Relaxed structures: Cmcm Gd3NbO7(100) on F-43m InAs(110)

1 cell of Gd3NbO7(100) on 3 of InAs(110), with [001] along [1-1-2]; the film is strained by +0.0% and −0.8% in the plane and +1.1% along its normal. The learned potential PET-MAD placed the film on the substrate, for up to three pairs of terminations. DFT then relaxed up to 6 Å on each side of the interface, with the rest of the substrate held and the rest of the film rigid, and the same atoms of each slab alone.

The interface (33 As, 30 Gd, 33 In, 10 Nb and 70 O atoms), relaxed in r2SCAN+rVV10:
176
Lattice="4.3047 6.0877 0 -8.6093 6.0877 0 0 0 56" pbc="T T F"
As -2.147 1.722 6.775
As -6.452 7.81 6.775
As -2.147 7.81 6.775
In 0.003 0.433 7.508
In -4.302 6.521 7.508
In 0.003 6.521 7.508
In -2.143 3.034 9.086
In -6.447 9.122 9.086
In -2.143 9.122 9.086
As -4.296 4.554 9.209
As 0.009 4.554 9.209
As -4.296 10.642 9.209
As -2.148 1.553 11.302
As -6.453 7.641 11.302
As -2.148 7.641 11.302
In 0.003 0.021 11.361
In -4.301 6.109 11.361
In 0.003 6.109 11.361
In -2.152 3.044 13.478
In 2.152 3.044 13.478
As -4.305 4.566 13.478
As 0 4.566 13.478
In -2.152 9.132 13.478
As -4.305 10.653 13.478
In 0 0 15.631
As -2.152 1.522 15.631
In -4.305 6.088 15.631
In 0 6.088 15.631
As -6.457 7.61 15.631
As -2.152 7.61 15.631
In -2.152 3.044 17.783
In 2.152 3.044 17.783
As -4.305 4.566 17.783
As 0 4.566 17.783
In -2.152 9.132 17.783
As -4.305 10.653 17.783
In 0 0 19.935
As -2.152 1.522 19.935
In -4.305 6.088 19.935
In 0 6.088 19.935
As -6.457 7.61 19.935
As -2.152 7.61 19.935
In -2.152 3.044 22.088
In 2.152 3.044 22.088
As -4.305 4.566 22.088
As 0 4.566 22.088
In -2.152 9.132 22.088
As -4.305 10.653 22.088
In -4.279 6.052 24.24
In 4.278 6.096 24.245
As -6.442 7.567 24.194
As -2.139 7.577 24.174
As -2.158 1.556 24.298
In 0.022 6.065 24.264
In -2.201 9.18 26.228
In 2.098 2.994 26.326
As -4.263 4.457 26.376
As -0.003 4.561 26.437
As -4.361 10.64 26.393
In -2.076 2.909 26.599
In -4.381 6.43 28.057
As -2.122 7.678 28.328
In -8.522 6.146 28.491
In 0.023 6.209 28.523
As -6.49 7.81 28.588
As -2.093 1.559 28.895
O -0.713 5.171 30.148
O -3.588 11.323 30.424
Gd 0.033 3.189 30.491
Gd -3.19 9.021 30.604
O -4.799 7.706 31.175
O 1.998 3.902 31.25
O -1.751 8.263 31.997
O 1.02 1.554 32.087
O -1.321 3.306 32.159
Gd -1.533 5.758 32.179
Nb -7.989 5.714 32.327
Nb -5.864 8.704 32.36
O -3.585 4.917 32.474
O -4.205 9.891 32.52
Gd -3.641 2.69 32.633
O 0.459 6.576 32.617
O -6.585 5.237 33.389
O 3.592 6.253 33.516
Gd -0.326 2.474 34.022
O 1.763 3.437 33.974
O -4.876 7.865 33.971
Gd -2.744 8.881 34.047
Gd -4.502 5.659 34.296
Gd 1.478 5.693 34.294
O -2.479 2.132 34.614
O -2.372 6.73 34.638
O -0.575 9.292 34.583
O -0.668 4.631 34.703
Gd -5.846 8.709 35.901
O -3.599 9.497 36.046
O 0.535 1.87 36.064
Nb -3.688 2.642 36.114
O -3.195 4.596 36.071
O 2.709 5.018 36.074
Nb -1.528 5.681 36.055
O -5.793 6.318 36.059
O 0.134 6.79 36.063
Gd -8.003 5.689 36.409
O -2.471 2.084 37.518
O -0.609 9.293 37.519
O -0.612 4.758 37.596
O -2.471 6.625 37.599
Gd -4.636 5.566 37.813
Gd 1.563 5.817 37.814
Gd -0.3 2.569 38.077
Gd -2.772 8.812 38.078
O -6.803 5.096 38.358
O 3.731 6.288 38.353
O 1.83 3.682 38.47
O -4.918 7.7 38.468
Gd -1.54 5.694 39.575
O -1.432 3.285 39.826
O -3.713 4.958 39.825
Nb -7.985 5.713 39.826
O 0.636 6.421 39.825
O -7.504 7.644 39.834
O -1.649 8.087 39.829
Nb -5.827 8.749 39.789
O -4.185 9.839 39.831
Gd -3.685 2.646 39.863
O -6.776 5.128 41.271
O 3.696 6.249 41.273
O -4.917 7.801 41.349
O 1.834 3.581 41.353
Gd -0.331 2.522 41.567
Gd -2.741 8.861 41.568
Gd -4.605 5.613 41.831
Gd 1.533 5.768 41.831
O -2.499 2.053 42.112
O -0.574 9.332 42.106
O -0.614 4.656 42.222
O -2.474 6.726 42.224
Gd -5.844 8.738 43.328
Nb -1.523 5.705 43.543
O 0.591 1.914 43.578
Nb -3.681 2.669 43.58
O -3.2 4.6 43.588
O 2.655 5.043 43.582
Gd -7.99 5.69 43.617
O -5.737 6.329 43.58
O 0.12 6.795 43.584
O -3.669 9.465 43.578
O -2.406 2.173 45.007
O -2.427 6.679 45.043
O -0.649 9.182 44.984
O -0.614 4.734 45.082
Gd 1.574 5.916 45.317
Gd -4.71 5.477 45.383
Gd -0.288 2.554 45.545
O -6.917 5.013 45.616
Gd -2.784 8.814 45.596
O 3.751 6.302 45.768
O 1.894 3.729 45.921
O -4.844 7.645 46.14
O -3.445 4.769 46.946
Gd -1.518 5.781 46.909
O 0.568 6.508 47.111
O -7.48 7.67 47.1
Nb -5.811 8.861 47.211
Nb -7.964 5.678 47.262
Gd -3.494 2.626 47.372
O -1.796 8.063 47.465
O -4.118 9.824 47.478
O -1.167 3.22 47.623
O -6.364 5.37 48.217
O 3.915 6.285 48.741
Gd 0.121 2.237 48.927
O -6.423 9.019 48.985
Gd -1.909 9.468 49.02
O -4.274 3.041 49.335

The strained slab of Cmcm Gd3NbO7(100) alone (30 Gd, 10 Nb and 70 O atoms), relaxed in r2SCAN+rVV10:
110
Lattice="4.3047 6.0877 0 -8.6093 6.0877 0 0 0 32" pbc="T T F"
O -0.994 5.222 6.333
Gd -0.057 3.452 6.649
O -3.221 11.299 6.749
Gd -3.176 9.097 6.761
O -4.945 7.911 7.019
O 1.88 3.993 7.455
O -1.804 8.247 8.124
O 1.068 1.542 8.286
O -1.401 3.233 8.284
Gd -1.657 5.796 8.319
Nb -5.879 8.729 8.449
Nb -7.918 5.714 8.521
O -3.701 4.891 8.639
O -4.177 9.843 8.617
Gd -3.682 2.662 8.849
O 0.347 6.568 8.801
O 3.465 6.253 9.458
O -6.75 5.211 9.867
O -4.921 7.81 10.007
Gd -0.339 2.437 10.147
O 1.755 3.426 10.113
Gd -2.785 8.852 10.226
Gd 1.458 5.66 10.408
Gd -4.552 5.617 10.494
O -2.489 2.106 10.774
O -2.424 6.702 10.823
O -0.611 9.248 10.759
O -0.699 4.582 10.857
Gd -5.876 8.696 12.034
O 0.508 1.829 12.191
O -3.212 4.553 12.232
O 2.713 5.02 12.2
Nb -1.541 5.635 12.207
O 0.122 6.75 12.214
O -3.642 9.437 12.209
O -5.776 6.359 12.255
Nb 0.612 8.677 12.282
Gd -7.984 5.65 12.545
O -2.472 2.044 13.675
O -0.609 9.252 13.676
O -0.613 4.717 13.753
O -2.471 6.584 13.757
Gd -4.637 5.525 13.97
Gd 1.562 5.777 13.972
Gd -0.301 2.528 14.234
Gd -2.773 8.772 14.235
O -6.804 5.056 14.515
O 3.73 6.248 14.51
O 1.829 3.642 14.627
O -4.919 7.659 14.625
Gd -1.541 5.654 15.732
Nb -5.828 8.709 15.946
Gd -3.686 2.606 16.02
O -1.433 3.244 15.983
O -3.714 4.917 15.982
Nb -7.986 5.672 15.983
O 0.635 6.381 15.982
O -7.505 7.604 15.991
O -1.65 8.046 15.986
O -4.186 9.798 15.988
O -6.776 5.088 17.428
O 3.695 6.208 17.43
O 1.833 3.54 17.51
O -4.918 7.761 17.506
Gd -0.332 2.481 17.724
Gd -2.742 8.82 17.725
Gd -4.606 5.572 17.988
Gd 1.532 5.728 17.988
O -2.5 2.012 18.269
O -0.575 9.291 18.263
O -0.614 4.615 18.379
O -2.475 6.685 18.381
Gd -5.845 8.697 19.485
O 0.591 1.873 19.735
Nb -3.682 2.628 19.737
O -3.201 4.56 19.745
O 2.655 5.002 19.739
Nb -1.524 5.665 19.7
O -5.738 6.288 19.737
O 0.119 6.755 19.741
O -3.67 9.425 19.736
Gd -7.991 5.65 19.774
O -0.649 9.142 21.141
O -2.407 2.132 21.164
O -0.615 4.693 21.239
O -2.427 6.638 21.2
Gd -4.711 5.436 21.54
Gd 1.573 5.875 21.474
Gd -0.289 2.513 21.702
O -6.918 4.973 21.773
Gd -2.785 8.773 21.753
O 3.75 6.261 21.925
O 1.893 3.689 22.078
O -4.845 7.604 22.297
O -3.446 4.728 23.103
Gd -1.519 5.74 23.066
O 0.567 6.468 23.268
O -7.481 7.63 23.257
Nb -7.965 5.637 23.419
Nb -5.812 8.821 23.367
Gd -3.495 2.586 23.529
O -1.796 8.023 23.622
O -4.119 9.783 23.635
O -1.168 3.18 23.78
O -6.365 5.329 24.374
O 3.914 6.244 24.898
Gd 0.12 2.196 25.084
O -6.424 8.979 25.142
Gd -1.909 9.428 25.177
O 0.03 9.088 25.492

The interface (33 As, 30 Gd, 33 In, 10 Nb and 70 O atoms), relaxed in r2SCAN+rVV10:
176
Lattice="4.3047 6.0877 0 -8.6093 6.0877 0 0 0 56" pbc="T T F"
As -2.147 1.722 7.207
As -6.452 7.81 7.207
As -2.147 7.81 7.207
In 0.003 0.433 7.939
In -4.302 6.521 7.939
In 0.003 6.521 7.939
In -2.143 3.034 9.518
In -6.447 9.122 9.518
In -2.143 9.122 9.518
As -4.296 4.554 9.641
As 0.009 4.554 9.641
As -4.296 10.642 9.641
As -2.148 1.553 11.734
As -6.453 7.641 11.734
As -2.148 7.641 11.734
In 0.003 0.021 11.793
In -4.301 6.109 11.793
In 0.003 6.109 11.793
In -2.152 3.044 13.91
In 2.152 3.044 13.91
As -4.305 4.566 13.91
As 0 4.566 13.91
In -2.152 9.132 13.91
As -4.305 10.653 13.91
In 0 0 16.062
As -2.152 1.522 16.062
In -4.305 6.088 16.062
In 0 6.088 16.062
As -6.457 7.61 16.062
As -2.152 7.61 16.062
In -2.152 3.044 18.215
In 2.152 3.044 18.215
As -4.305 4.566 18.215
As 0 4.566 18.215
In -2.152 9.132 18.215
As -4.305 10.653 18.215
In 0 0 20.367
As -2.152 1.522 20.367
In -4.305 6.088 20.367
In 0 6.088 20.367
As -6.457 7.61 20.367
As -2.152 7.61 20.367
In -2.152 3.044 22.519
In 2.152 3.044 22.519
As -4.305 4.566 22.519
As 0 4.566 22.519
In -2.152 9.132 22.519
As -4.305 10.653 22.519
As -2.122 7.48 24.49
In -0.011 0.062 24.625
As 2.086 7.58 24.646
In -4.316 6.059 24.724
As -6.442 7.649 24.723
In -0.009 5.933 24.814
In -2.036 9.094 26.485
As -4.24 10.529 26.692
In -2.049 2.989 26.786
In 2.014 3.147 26.857
As -4.274 4.513 26.913
As -0.074 4.692 27.167
In -8.342 6.362 28.392
As -2.254 7.547 28.457
In -4.53 6.314 28.85
As 2.236 7.295 28.804
As -6.525 7.983 29.211
In -0.182 6.692 29.705
Gd -2.076 3.444 30.628
Gd -3.545 9.03 30.6
O -4.013 6.722 30.953
O -1.748 10.311 30.978
O -1.39 5.586 31.066
O 0.285 8.315 31.058
O -0.892 2.591 32.121
O -4.819 9.959 32.101
O -3.349 4.362 32.322
O -2.307 8.175 32.32
Nb -0.735 9.434 32.276
Nb -2.807 6.27 32.385
O 1.501 5.461 32.492
Gd 1.472 3.212 32.604
Gd 3.585 6.266 32.623
O -7.273 7.071 32.571
O -4.033 6.839 33.788
O -1.695 5.677 33.909
O 0.222 8.441 33.888
O -1.655 10.227 33.856
Gd -1.964 3.359 34.072
Gd -3.756 9.159 34.053
Gd 0.475 6.213 34.281
Gd -6.2 6.365 34.314
O -1.558 1.168 34.62
O 0.245 3.699 34.588
O -5.932 8.807 34.584
O -4.157 11.336 34.635
Gd -0.691 9.295 35.904
O -2.906 8.584 36.041
Nb 1.448 3.221 36.106
O -2.794 3.921 36.071
O 1.936 5.166 36.052
O -5.073 5.548 36.087
Nb 3.606 6.254 36.089
O -0.608 6.973 36.103
O -7.644 7.356 36.055
Gd -2.832 6.25 36.22
O 0.235 3.77 37.51
O -5.931 8.737 37.509
O 2.678 7.19 37.591
O -4.073 11.41 37.587
Gd 0.513 6.13 37.804
Gd -6.202 6.382 37.806
Gd -1.928 3.289 38.069
Gd -3.761 9.221 38.068
O -1.655 5.661 38.349
O -4.034 6.853 38.344
O -5.935 4.247 38.461
O 0.231 8.264 38.46
Gd 3.609 6.259 39.566
O -0.805 2.564 39.82
O -3.341 4.316 39.822
O 1.435 5.522 39.816
Nb -2.837 6.278 39.818
O -7.13 6.986 39.816
O -2.356 8.209 39.825
Nb -0.679 9.314 39.781
O -4.893 9.938 39.818
Gd 1.463 3.211 39.855
O -1.627 5.693 41.262
O -4.069 6.814 41.264
O 0.232 8.366 41.341
O -1.627 10.233 41.344
Gd -1.897 3.338 41.559
Gd -3.792 9.174 41.558
Gd 0.543 6.177 41.822
Gd -6.233 6.333 41.823
O 0.27 3.809 42.097
O -5.959 8.705 42.103
O -1.63 1.203 42.215
O -4.074 11.308 42.213
Gd -0.696 9.303 43.319
Nb 3.626 6.27 43.534
Nb 1.468 3.234 43.571
O -2.825 3.942 43.57
O 1.949 5.165 43.579
O -5.11 5.607 43.573
Gd -2.841 6.255 43.608
O -0.588 6.894 43.571
O -7.645 7.36 43.575
O -2.869 8.566 43.569
O 0.203 3.647 45.016
O -5.894 8.859 45.017
O -1.569 1.16 45.071
O -4.129 11.35 45.067
Gd 0.441 6.215 45.391
Gd -6.125 6.295 45.394
Gd -2.025 3.323 45.539
Gd -3.667 9.186 45.539
O -1.691 5.634 45.734
O -3.994 6.875 45.735
O 0.249 8.337 45.889
O -1.635 10.256 45.884
Gd 1.459 3.209 46.889
Gd 3.61 6.259 46.89
O 1.589 5.385 47.058
O -7.276 7.121 47.06
O -3.385 4.356 47.234
O -2.311 8.16 47.234
Nb -2.837 6.257 47.341
Nb -0.692 9.301 47.433
O -0.894 2.613 47.544
O -4.801 9.882 47.544
O -1.61 5.602 48.623
O -4.061 6.896 48.639
O 0.386 8.457 48.76
O -1.772 10.134 48.765
Gd -2.151 3.542 48.885
Gd -3.543 8.963 48.887

The strained slab of Cmcm Gd3NbO7(100) alone (30 Gd, 10 Nb and 70 O atoms), relaxed in r2SCAN+rVV10:
110
Lattice="4.3047 6.0877 0 -8.6093 6.0877 0 0 0 32" pbc="T T F"
Gd -2.175 3.464 6.845
Gd -3.545 8.982 6.845
O -1.65 5.548 7.088
O -4.065 6.896 7.083
O 0.326 8.349 7.077
O -1.742 10.185 7.076
O -0.903 2.545 8.221
O -4.82 9.899 8.22
Nb -2.86 6.223 8.392
Nb -0.708 9.268 8.358
O -3.395 4.314 8.516
O -2.325 8.133 8.516
O 1.55 5.398 8.697
O -7.271 7.049 8.697
Gd 1.446 3.179 8.882
Gd 3.596 6.225 8.889
O -1.687 5.65 9.983
O -4.035 6.797 9.979
O 0.231 8.366 9.997
O -1.648 10.169 9.996
Gd -1.985 3.357 10.235
Gd -3.735 9.089 10.234
Gd 0.43 6.166 10.437
Gd -6.151 6.281 10.437
O -1.544 1.161 10.801
O 0.217 3.653 10.762
O -5.936 8.793 10.762
O -4.179 11.287 10.802
Gd -0.707 9.267 12.028
O -2.807 3.889 12.217
O 1.926 5.131 12.216
O -7.645 7.318 12.215
O -2.912 8.557 12.215
Nb 1.447 3.184 12.289
O -5.097 5.504 12.257
Gd -2.859 6.223 12.324
Nb 3.601 6.227 12.264
O -0.622 6.942 12.258
O 0.223 3.738 13.677
O -5.944 8.705 13.675
O 2.666 7.158 13.757
O -4.085 11.378 13.753
Gd 0.501 6.098 13.971
Gd -6.214 6.35 13.972
Gd -1.94 3.257 14.235
Gd -3.773 9.189 14.235
O -1.667 5.629 14.516
O -4.046 6.821 14.51
O -5.947 4.215 14.628
O 0.218 8.232 14.626
Gd 3.597 6.227 15.732
Nb -0.691 9.282 15.947
O -0.817 2.532 15.986
Gd 1.451 3.179 16.021
O -3.353 4.284 15.988
O 1.423 5.491 15.982
Nb -2.849 6.246 15.984
O -7.142 6.954 15.982
O -2.368 8.177 15.992
O -4.905 9.906 15.984
O -1.639 5.661 17.429
O -4.082 6.782 17.43
O 0.22 8.334 17.507
O -1.639 10.201 17.511
Gd -1.91 3.306 17.726
Gd -3.804 9.142 17.724
Gd 0.531 6.146 17.988
Gd -6.245 6.301 17.989
O 0.258 3.777 18.264
O -5.972 8.673 18.27
O -1.643 1.171 18.382
O -4.086 11.276 18.38
Gd -0.708 9.271 19.486
Nb 1.456 3.202 19.738
O -2.837 3.91 19.736
O 1.937 5.133 19.746
O -5.122 5.576 19.74
Nb 3.614 6.238 19.701
O -0.601 6.862 19.738
O -7.658 7.328 19.742
O -2.882 8.534 19.736
Gd -2.853 6.223 19.774
O -1.581 1.129 21.237
O 0.191 3.615 21.183
O -5.907 8.827 21.183
O -4.141 11.318 21.233
Gd 0.428 6.183 21.557
Gd -6.138 6.263 21.56
Gd -2.037 3.291 21.705
Gd -3.679 9.154 21.706
O -1.703 5.602 21.901
O -4.007 6.843 21.901
O 0.237 8.305 22.055
O -1.647 10.225 22.051
Gd 1.447 3.178 23.055
Gd 3.597 6.227 23.057
O 1.577 5.353 23.225
O -7.288 7.089 23.227
O -3.397 4.324 23.4
O -2.324 8.128 23.4
Nb -2.849 6.225 23.507
Nb -0.705 9.269 23.6
O -0.906 2.581 23.711
O -4.813 9.85 23.71
O -1.622 5.57 24.79
O -4.073 6.864 24.805
O 0.373 8.426 24.927
O -1.784 10.103 24.931
Gd -2.163 3.51 25.051
Gd -3.555 8.931 25.054

The interface (33 As, 30 Gd, 33 In, 10 Nb and 70 O atoms), relaxed in r2SCAN+rVV10:
176
Lattice="4.3047 6.0877 0 -8.6093 6.0877 0 0 0 56" pbc="T T F"
As -2.147 1.722 7.201
As -6.452 7.81 7.201
As -2.147 7.81 7.201
In 0.003 0.433 7.933
In -4.302 6.521 7.933
In 0.003 6.521 7.933
In -2.143 3.034 9.512
In -6.447 9.122 9.512
In -2.143 9.122 9.512
As -4.296 4.554 9.635
As 0.009 4.554 9.635
As -4.296 10.642 9.635
As -2.148 1.553 11.728
As -6.453 7.641 11.728
As -2.148 7.641 11.728
In 0.003 0.021 11.787
In -4.301 6.109 11.787
In 0.003 6.109 11.787
In -2.152 3.044 13.904
In 2.152 3.044 13.904
As -4.305 4.566 13.904
As 0 4.566 13.904
In -2.152 9.132 13.904
As -4.305 10.653 13.904
In 0 0 16.056
As -2.152 1.522 16.056
In -4.305 6.088 16.056
In 0 6.088 16.056
As -6.457 7.61 16.056
As -2.152 7.61 16.056
In -2.152 3.044 18.209
In 2.152 3.044 18.209
As -4.305 4.566 18.209
As 0 4.566 18.209
In -2.152 9.132 18.209
As -4.305 10.653 18.209
In 0 0 20.361
As -2.152 1.522 20.361
In -4.305 6.088 20.361
In 0 6.088 20.361
As -6.457 7.61 20.361
As -2.152 7.61 20.361
In -2.152 3.044 22.513
In 2.152 3.044 22.513
As -4.305 4.566 22.513
As 0 4.566 22.513
In -2.152 9.132 22.513
As -4.305 10.653 22.513
In -0.02 6.109 24.633
As -6.391 7.52 24.576
As -2.181 7.624 24.626
As -2.168 1.564 24.729
In 4.291 6.094 24.695
In -4.256 5.986 24.755
As 0.131 4.351 26.653
In -6.247 9.031 26.672
In -2.187 9.152 26.781
In -2.187 3.08 26.938
As -4.272 10.798 26.945
As -4.372 4.572 27.043
As -2.334 6.872 28.062
In 0.143 6.396 28.224
In 0.213 0.525 28.903
As -6.315 8.039 29.05
As -2.201 1.674 29.249
In -4.735 5.924 29.419
Gd 2.453 4.748 30.446
Gd -1.969 8.297 30.553
O -5.758 4.46 30.666
O -4.083 11.433 30.682
O -3.894 7.053 31.006
O -0.742 7.369 31.991
O -5.644 9.593 32.013
O -0.505 2.681 32.147
O 1.504 5.727 32.122
Nb -6.979 5.014 32.17
O -6.388 6.846 32.17
O -3.117 9.119 32.299
O -2.766 4.197 32.391
Gd -2.629 1.99 32.454
Nb -4.806 7.962 32.492
Gd -0.675 4.9 32.567
O -3.936 11.609 33.559
O -5.84 4.449 33.679
Gd 0.662 1.759 33.812
O -3.822 7.09 33.867
Gd -1.76 8.129 33.988
Gd 2.569 4.784 34.058
O -5.812 8.59 34.157
Gd -3.66 4.85 34.262
O -1.522 1.328 34.485
O 0.352 3.98 34.459
O -1.442 5.909 34.503
O 0.395 8.51 34.52
O -4.955 10.405 35.925
Gd -2.743 11.045 35.866
O -2.205 3.8 35.956
Nb -0.544 4.914 36.021
O -4.827 5.622 36.008
O 1.085 6.041 35.975
O -7.201 7.181 35.965
Nb 1.628 7.93 35.969
O -2.653 8.732 35.965
Gd -4.901 7.951 36.124
O 0.383 3.951 37.404
O -1.487 5.88 37.405
O -1.518 1.308 37.482
O 0.407 8.525 37.485
Gd -3.62 4.832 37.699
Gd 2.513 4.991 37.7
Gd 0.65 1.743 37.963
Gd -1.755 8.08 37.964
O -3.901 7.032 38.244
O -5.817 8.878 38.239
O -5.727 4.386 38.354
O -3.994 11.539 38.356
Gd 1.595 7.958 39.461
O -0.402 2.572 39.712
O -2.74 4.165 39.711
Gd -0.551 4.909 39.749
O 1.634 5.664 39.711
O -6.536 6.843 39.72
O -0.697 7.263 39.715
Nb -4.876 7.941 39.712
O -3.194 9.07 39.717
Nb -2.715 10.982 39.675
O -5.822 4.351 41.235
O -3.921 6.995 41.157
O -5.792 8.924 41.159
O -3.897 11.569 41.239
Gd 0.684 1.788 41.453
Gd -1.791 8.035 41.454
Gd -3.655 4.787 41.717
Gd 2.549 5.036 41.717
O 0.404 3.988 41.998
O -1.513 5.834 41.992
O -1.422 1.343 42.108
O 0.311 8.495 42.11
Gd -2.71 11.001 43.214
Nb 1.59 7.938 43.429
O -2.232 3.8 43.474
Nb -0.571 4.897 43.466
O -4.707 5.615 43.466
O 1.11 6.026 43.47
O -7.045 7.208 43.464
Gd -4.856 7.952 43.503
O -2.67 8.708 43.465
O -5.002 10.307 43.468
O 0.277 3.804 44.864
O 0.405 8.415 44.947
O -1.446 1.273 44.956
O -1.382 5.873 45.041
Gd 2.655 4.929 45.276
Gd -3.636 5.021 45.264
O -3.661 11.392 45.337
Gd 0.737 1.635 45.386
O -3.841 7.189 45.425
Gd -1.739 8.147 45.645
O -5.835 8.839 45.694
O -5.563 4.29 46.261
Gd -0.498 4.61 46.813
Gd 1.653 7.817 46.815
O 1.303 5.673 46.871
O -6.627 6.775 46.94
O -2.658 4.002 47.108
Nb -4.862 7.781 47.204
O -3.311 9.011 47.231
Nb -3.123 10.917 47.158
O -0.268 2.495 47.501
O -0.389 8.063 47.615
O 3.993 5.728 47.802
O -4.084 6.233 47.844
Gd -4.608 4.073 48.226
Gd -7.613 7.36 48.74
O -5.774 8.45 48.716
O -6.514 5.057 48.849

The strained slab of Cmcm Gd3NbO7(100) alone (30 Gd, 10 Nb and 70 O atoms), relaxed in r2SCAN+rVV10:
110
Lattice="4.3047 6.0877 0 -8.6093 6.0877 0 0 0 32" pbc="T T F"
O -4.798 8.392 6.789
Gd -2.367 8.199 6.883
O -1.869 10.294 6.943
Gd 2.172 3.854 7.34
O -4.52 11.182 7.549
O 0.19 3.106 8.011
O -3.397 6.404 8.019
O -0.781 7.42 8.203
O -6.505 6.726 8.415
Nb -2.908 10.96 8.379
O 1.482 5.656 8.495
Nb -4.782 7.547 8.537
O -3.246 8.984 8.713
O -2.609 3.889 8.818
Gd -0.735 4.994 8.819
Gd 1.311 7.911 8.866
O -5.922 9.142 9.315
Gd 0.707 1.85 9.966
O -5.9 4.36 9.998
O -3.88 11.711 10.112
Gd -1.934 8.127 10.32
Gd -3.778 4.925 10.412
Gd 2.599 5.069 10.449
O -4.188 7.23 10.383
O -1.541 1.429 10.67
O 0.293 3.988 10.737
O -1.52 5.934 10.792
O 0.279 8.411 10.855
Gd -7.04 4.998 11.999
O -7.072 7.373 12.111
Nb -2.687 1.915 12.247
O -2.215 3.805 12.205
O 1.135 6.039 12.204
O -5.034 10.243 12.175
Nb -0.524 4.931 12.265
O -4.823 5.544 12.29
O -2.662 8.779 12.292
Gd -4.852 7.926 12.495
O -1.508 1.311 13.746
O 0.393 3.954 13.668
O -1.477 5.883 13.669
O 0.417 8.528 13.749
Gd -3.61 4.835 13.963
Gd 2.523 4.994 13.964
Gd 0.66 1.746 14.227
Gd -1.746 8.083 14.228
O -3.891 7.035 14.508
O -5.807 8.881 14.503
O -5.717 4.39 14.618
O -3.984 11.542 14.62
Gd 1.605 7.961 15.724
Nb -2.704 10.985 15.939
O -0.393 2.575 15.976
O -2.73 4.168 15.974
Gd -0.541 4.912 16.013
O 1.644 5.667 15.975
O -6.526 6.846 15.984
O -0.687 7.266 15.979
Nb -4.866 7.944 15.976
O -3.184 9.073 15.981
O -3.911 6.998 17.421
O -5.782 8.927 17.423
O -5.812 4.354 17.499
O -3.887 11.572 17.503
Gd 0.694 1.791 17.717
Gd -1.781 8.038 17.718
Gd -3.645 4.79 17.981
Gd 2.559 5.039 17.981
O 0.414 3.991 18.262
O -1.503 5.837 18.256
O -1.412 1.346 18.372
O 0.321 8.498 18.374
Gd -2.7 11.005 19.478
O -2.222 3.803 19.738
Nb -0.561 4.9 19.73
O -4.697 5.619 19.73
O 1.12 6.029 19.734
O -7.034 7.212 19.728
Nb 1.6 7.941 19.693
O -2.66 8.711 19.729
O -4.992 10.31 19.732
Gd -4.846 7.956 19.767
O 0.287 3.807 21.128
O -1.436 1.276 21.22
O 0.415 8.418 21.21
O -1.372 5.877 21.305
Gd 2.665 4.933 21.54
Gd -3.626 5.024 21.528
Gd 0.748 1.638 21.649
O -3.65 11.395 21.601
O -3.83 7.192 21.689
Gd -1.729 8.15 21.909
O -5.825 8.842 21.958
O -5.553 4.293 22.525
Gd -0.488 4.613 23.077
O 1.313 5.676 23.135
Gd 1.663 7.82 23.079
O -6.617 6.778 23.204
O -2.648 4.005 23.372
Nb -3.113 10.92 23.422
Nb -4.851 7.784 23.468
O -3.301 9.014 23.495
O -0.258 2.499 23.765
O -0.378 8.067 23.879
O 4.003 5.731 24.066
O -4.074 6.236 24.108
Gd -4.598 4.076 24.49
Gd -7.603 7.363 25.004
O -5.764 8.453 24.98
O -6.504 5.06 25.113
